Relaxed surfaces of Li8NbO6 (P-1)

Miller indices refer to the conventional cell with roughly a = 5.4 Å, b = 5.5 Å, c = 6.0 Å, alpha = 91.0°, beta = 115.9°, gamma = 119.2°. A slab's termination, or an adsorbate's site, needn't be the most stable one. Unless it was free, the lattice is the bulk crystal's, which may come from another functional.

A (001) slab (48 Li, 6 Nb and 36 O atoms), relaxed in r2SCAN+rVV10:
90
Lattice="5.3194 0 0 0.0446 9.5104 0 0 0 28.685" pbc="T T F"
Li 3.73 0.136 7.286
Li 1.038 1.472 7.255
Li 3.522 3.224 7.256
Li 1.093 4.892 7.286
Li 3.72 6.227 7.255
Li 0.885 7.979 7.256
O 1.776 3.168 8.106
O 4.617 4.674 8.128
O 4.459 7.923 8.106
O 1.979 9.429 8.128
O 4.593 1.761 8.152
O 1.956 6.516 8.152
Li 2.727 1.614 9.156
Nb 0.125 3.203 9.229
Li 0.09 6.369 9.157
Nb 2.807 7.959 9.229
Li 0.127 0.018 9.285
Li 2.809 4.773 9.284
O 0.944 1.739 10.494
O 3.838 3.243 10.525
O 0.992 4.621 10.478
O 3.626 6.494 10.494
O 1.2 7.998 10.525
O 3.674 9.376 10.478
Li 1.848 0.214 11.103
Li 4.437 1.489 11.066
Li 2.076 3.133 11.11
Li 4.53 4.97 11.103
Li 1.799 6.244 11.066
Li 4.758 7.888 11.11
Li 0.895 1.702 12.542
Li 3.867 3.301 12.496
Li 1.041 4.594 12.476
Li 3.577 6.457 12.542
Li 1.23 8.056 12.496
Li 3.723 9.35 12.476
O 1.926 0.151 13.116
O 4.422 1.544 13.087
O 2.018 3.142 13.106
O 4.608 4.906 13.115
O 1.785 6.3 13.087
O 4.7 7.897 13.106
Li 2.832 4.679 14.184
Li 0.195 9.434 14.185
Nb 2.85 1.626 14.342
Nb 0.213 6.381 14.342
Li 0.23 3.328 14.5
Li 2.912 8.084 14.5
O 3.682 0.111 15.579
O 1.278 1.708 15.598
O 3.774 3.101 15.569
O 1.044 4.866 15.579
O 3.96 6.463 15.598
O 1.137 7.857 15.569
Li 4.805 1.55 16.143
Li 2.167 6.305 16.143
Li 2.022 3.413 16.209
Li 4.515 4.706 16.189
Li 4.704 8.168 16.209
Li 1.877 9.462 16.189
Li 3.624 0.119 17.575
Li 1.263 1.763 17.619
Li 3.852 3.038 17.582
Li 0.986 4.874 17.575
Li 3.945 6.518 17.619
Li 1.214 7.793 17.582
O 1.862 0.009 18.16
O 4.756 1.513 18.191
O 2.07 3.386 18.207
O 4.544 4.764 18.16
O 2.119 6.269 18.191
O 4.752 8.141 18.207
Li 0.253 3.234 19.4
Li 2.935 7.989 19.4
Nb 0.256 0.049 19.456
Li 2.973 1.638 19.529
Nb 2.938 4.804 19.456
Li 0.335 6.393 19.528
O 1.107 1.491 20.533
O 3.789 6.247 20.533
O 3.923 0.084 20.579
O 3.765 3.334 20.557
O 1.286 4.84 20.579
O 1.128 8.089 20.557
Li 2.178 0.028 21.429
Li 4.662 1.78 21.43
Li 1.97 3.116 21.399
Li 4.859 4.783 21.429
Li 2.025 6.536 21.43
Li 4.652 7.871 21.399

A (010) slab (32 Li, 4 Nb and 24 O atoms, net moment 2 μB), relaxed in r2SCAN+rVV10:
60
Lattice="5.3194 0 0 -2.5757 5.3202 0 0 0 32.9205" pbc="T T F"
Li 2.868 0.318 7.172
Li 2.122 3.109 7.682
O 3.573 1.904 8.043
Li 0.009 0.984 8.498
Li -0.552 3.343 8.688
O -0.812 5.233 8.698
O 1.072 2.481 9.253
Nb 2.691 1.355 9.693
O 4.313 0.302 10.195
Li -1.866 4.85 10.199
Li 1.534 3.716 10.562
O 3.404 2.975 10.718
Li -0.017 1.767 11.23
O 1.8 0.621 11.426
Li 3.556 0.107 11.946
Li -0.874 3.991 11.949
O 0.881 3.499 12.394
Li 2.597 2.434 12.515
Li 0.981 0.508 13.116
O 4.492 1.14 13.139
Li 1.929 4.513 13.74
O -1.6 3.951 13.758
Nb -0.02 2.769 14.189
O 1.567 1.601 14.611
Li 3.356 1.04 14.662
O 0.806 4.405 15.272
Li -1.015 5.039 15.256
Li 2.617 3.158 15.863
O -0.923 2.048 15.976
Li 0.841 1.515 16.44
Li 4.335 0.115 16.482
O -1.795 4.905 16.951
Li -0.016 3.788 17.064
Li 3.618 1.909 17.671
O 1.792 2.542 17.653
O 3.613 0.029 18.31
Li 1.819 0.594 18.266
Nb 2.618 4.175 18.732
Li 0.674 2.428 19.203
O -1.123 2.995 19.168
O 0.698 0.48 19.812
Li 4.198 1.107 19.812
Li -0.045 4.567 20.397
O 1.712 3.439 20.506
Li 1.641 1.498 21.039
Li 3.461 2.937 20.971
O 3.393 0.961 21.498
Li 2.619 5.162 21.673
Li 0.979 3.305 22.217
O -0.856 3.987 22.204
Li -0.811 2.022 22.682
O 0.931 1.442 22.845
Nb 2.542 0.254 23.336
O 1.581 4.431 23.59
Li 3.393 3.687 23.809
O 3.378 1.782 24.157
Li 1.541 2.582 24.499
Li -0.229 0.548 24.579
O -1.063 4.992 24.83
Li -0.503 4.099 26.285

A (001) slab (64 Li, 8 Nb and 48 O atoms, net moment 1.4 μB), relaxed in r2SCAN+rVV10 with the first 36 atoms held:
120
Lattice="5.3194 0 0 0.0446 9.5104 0 0 0 33.7699" pbc="T T F"
Li 2.845 4.677 14.22
Li 0.208 9.432 14.22
Nb 2.85 1.626 14.342
Nb 0.213 6.381 14.342
Li 0.217 3.331 14.465
Li 2.899 8.086 14.465
O 3.68 0.115 15.583
O 1.272 1.688 15.592
O 3.758 3.113 15.566
O 1.042 4.87 15.583
O 3.954 6.443 15.592
O 1.12 7.868 15.566
Li 4.796 1.562 16.146
Li 2.158 6.317 16.146
Li 1.993 3.408 16.21
Li 4.536 4.693 16.189
Li 4.675 8.164 16.21
Li 1.899 9.448 16.189
Li 3.648 0.126 17.624
Li 1.27 1.75 17.581
Li 3.813 3.034 17.56
Li 1.011 4.881 17.624
Li 3.952 6.505 17.581
Li 1.175 7.789 17.56
O 1.853 -0.001 18.178
O 4.764 1.573 18.187
O 2.048 3.33 18.204
O 4.535 4.755 18.178
O 2.126 6.328 18.187
O 4.73 8.085 18.204
Li 0.269 3.112 19.305
Li 2.951 7.867 19.305
Nb 0.274 0.061 19.427
Nb 2.956 4.817 19.427
Li 2.961 1.766 19.55
Li 0.324 6.521 19.55
Li 3.697 0.136 7.278
Li 1.027 1.463 7.266
Li 3.509 3.205 7.283
Li 1.08 4.903 7.276
Li 3.691 6.226 7.269
Li 0.901 7.967 7.298
O 1.748 3.173 8.115
O 1.935 6.461 8.109
O 4.431 7.921 8.089
O 1.962 9.454 8.102
O 4.579 1.758 8.159
O 4.614 4.649 8.15
Li 2.735 1.532 9.167
Nb 0.121 3.196 9.235
Li 0.111 6.353 9.152
Nb 2.802 7.951 9.234
Li 0.108 0.032 9.276
Li 2.779 4.848 9.286
O 0.942 1.749 10.483
O 3.862 3.237 10.529
O 1.001 4.618 10.479
O 3.619 6.465 10.503
O 1.203 7.993 10.515
O 3.678 9.416 10.491
Li 1.857 0.216 11.102
Li 4.439 1.49 11.087
Li 2.09 3.138 11.1
Li 4.542 4.966 11.106
Li 1.799 6.242 11.081
Li 4.738 7.893 11.087
Li 0.901 1.7 12.548
Li 3.865 3.307 12.501
Li 1.054 4.596 12.479
Li 3.583 6.449 12.539
Li 1.215 8.062 12.49
Li 3.734 9.354 12.474
O 1.932 0.147 13.114
O 4.429 1.557 13.095
O 2.022 3.14 13.103
O 4.62 4.897 13.121
O 1.786 6.31 13.088
O 4.698 7.895 13.108
O 3.868 6.301 20.649
O 4.015 0.13 20.675
O 1.193 1.54 20.656
O 3.79 3.303 20.662
O 1.383 4.888 20.682
O 1.147 8.058 20.666
Li 4.905 4.749 21.231
Li 2.268 9.498 21.222
Li 4.754 1.844 21.296
Li 1.954 3.136 21.28
Li 2.114 6.602 21.291
Li 4.623 7.891 21.269
Li 4.005 0.198 22.683
Li 1.267 1.471 22.668
Li 3.75 3.305 22.683
Li 1.369 4.956 22.689
Li 3.947 6.232 22.664
Li 1.079 8.06 22.67
O 4.627 7.961 23.241
O 4.81 1.782 23.279
O 1.965 3.205 23.255
O 4.869 4.733 23.267
O 2.168 6.58 23.291
O 2.227 9.449 23.287
Li 3.016 1.656 24.494
Nb 0.367 3.246 24.536
Li 0.389 6.35 24.484
Nb 3.047 8.002 24.535
Li 0.389 0.156 24.603
Li 3.058 4.845 24.618
O 3.874 6.549 25.62
O 3.909 9.44 25.611
O 1.207 1.744 25.668
O 4.058 3.277 25.68
O 1.234 4.737 25.661
O 1.42 8.025 25.655
Li 2.097 0.224 26.504
Li 4.747 1.552 26.492
Li 2.268 3.231 26.472
Li 4.797 4.972 26.501
Li 2.089 6.295 26.494
Li 4.979 7.993 26.487
